Relaxed surfaces of Hg2SeS (P-4m2)

Miller indices refer to the conventional cell with roughly a = 4.2 Å, c = 5.9 Å. A slab's termination, or an adsorbate's site, needn't be the most stable one. Unless it was free, the lattice is the bulk crystal's, which may come from another functional.

A (110) slab (10 Hg, 5 S and 5 Se atoms), relaxed in LDA:
20
Lattice="5.9324 0 0 0 5.9453 0 0 0 28.971" pbc="T T F"
Hg 1.437 1.491 8.335
Se 3.176 5.749 8.394
S 5.766 3.144 8.574
Hg 4.387 1.533 10.02
Hg 1.534 4.431 10.014
Se 0.008 0.01 11.513
S 2.951 2.964 11.531
Hg 1.478 1.551 13.026
Hg 4.462 4.372 12.978
Se 2.995 0 14.486
S 5.927 2.973 14.486
Hg 1.478 4.394 15.945
Hg 4.462 1.573 15.993
S 2.951 2.981 17.44
Se 0.008 5.936 17.458
Hg 1.534 1.514 18.957
Hg 4.387 4.412 18.951
S 5.766 2.801 20.397
Se 3.176 0.196 20.577
Hg 1.437 4.454 20.636

A (110) slab (10 Hg, 5 S and 5 Se atoms), relaxed in LDA with the first 8 atoms held:
20
Lattice="5.9324 0 0 0 5.9453 0 0 0 27.4879" pbc="T T F"
Hg 4.449 1.562 11.519
Hg 1.483 4.383 11.519
Se 0 0 13.002
S 2.966 2.973 13.002
Hg 1.483 1.562 14.486
Hg 4.449 4.383 14.486
Se 2.966 0 15.969
S 0 2.973 15.969
Se 0 0 7.17
S 2.966 2.973 7.277
Hg 1.453 1.566 8.497
Hg 4.479 4.379 8.497
Se 2.966 0 10.081
S 0 2.973 10.111
Hg 4.531 1.46 17.447
Hg 1.401 4.485 17.447
S 2.966 2.973 18.815
Se 0 0 19.09
Hg 1.048 2.187 20.182
Hg 4.884 3.758 20.182

A (001) slab (12 Hg, 6 S and 6 Se atoms), relaxed in LDA with the first 14 atoms held:
24
Lattice="5.9324 0 0 0 5.9324 0 0 0 31.9758" pbc="T T F"
Se 0 0 11.453
Se 2.966 2.966 11.453
Hg 1.483 1.483 13.015
Hg 4.449 4.449 13.015
S 2.966 0 14.426
S 0 2.966 14.426
Hg 4.449 1.483 15.836
Hg 1.483 4.449 15.836
Se 0 0 17.398
Se 2.966 2.966 17.398
Hg 1.483 1.483 18.961
Hg 4.449 4.449 18.961
S 2.966 0 20.371
S 0 2.966 20.371
Hg 4.449 4.449 8.256
S 2.822 0.144 8.401
S 0.144 2.822 8.401
Hg 4.449 1.483 9.869
Hg 1.483 4.449 9.869
Hg 4.449 1.483 21.805
Hg 1.483 4.449 21.805
Se 3.198 3.198 23.413
Se 5.7 5.7 23.413
Hg 1.483 1.483 23.573

A (102) slab (12 Hg, 6 S and 6 Se atoms), relaxed in LDA with the first 8 atoms held:
24
Lattice="4.1948 0 0 0 10.2826 0 0 0 27.4796" pbc="T T F"
S 2.097 3.445 11.921
Hg 2.097 0.918 11.983
Hg 0 4.26 13.071
Se 0 6.875 13.133
S 2.097 0.022 14.346
Hg 2.097 7.778 14.408
Hg 0 0.838 15.497
Se 0 3.452 15.559
S 2.092 0.181 6.9
Hg 4.188 1.21 7.952
Se 0.002 3.763 8.027
Hg 2.089 8.561 8.18
Hg 2.1 3.95 9.483
S 2.086 6.791 9.674
Se 4.192 0.179 10.563
Hg 4.181 7.866 10.743
Hg 2.097 4.481 16.772
S 2.058 6.98 16.806
Se 3.692 10.267 17.968
Hg 0.026 7.646 18.153
Hg 1.253 1.567 18.63
S 2.681 3.388 19.083
Hg 1.549 5.283 20.04
Se 3.828 6.756 20.545

A (112) slab (14 Hg, 7 S and 7 Se atoms), relaxed in LDA:
28
Lattice="5.9324 0 0 0 8.3988 0 0 0 26.8455" pbc="T T F"
Se 0.016 4.284 6.875
S 5.891 8.322 7.022
Hg 4.898 2.078 7.591
Hg 4.668 6.318 7.764
Hg 1.45 8.357 9.006
Hg 1.338 4.247 9.107
Se 2.893 2.127 9.236
S 2.839 6.284 9.365
Se 0.008 0.033 11.286
S 5.872 4.189 11.271
Hg 4.386 2.127 11.408
Hg 4.471 6.285 11.376
Hg 1.389 4.156 13.327
S 2.893 2.122 13.423
Se 2.873 6.322 13.423
Hg 1.389 0.089 13.518
Hg 4.386 2.118 15.438
Hg 4.471 6.358 15.469
S 5.872 0.055 15.575
Se 0.008 4.212 15.559
S 2.839 6.359 17.48
Se 2.893 2.118 17.609
Hg 1.338 8.397 17.738
Hg 1.45 4.286 17.84
Hg 4.668 6.326 19.082
Hg 4.898 2.167 19.254
S 5.891 4.322 19.823
Se 0.016 8.36 19.97
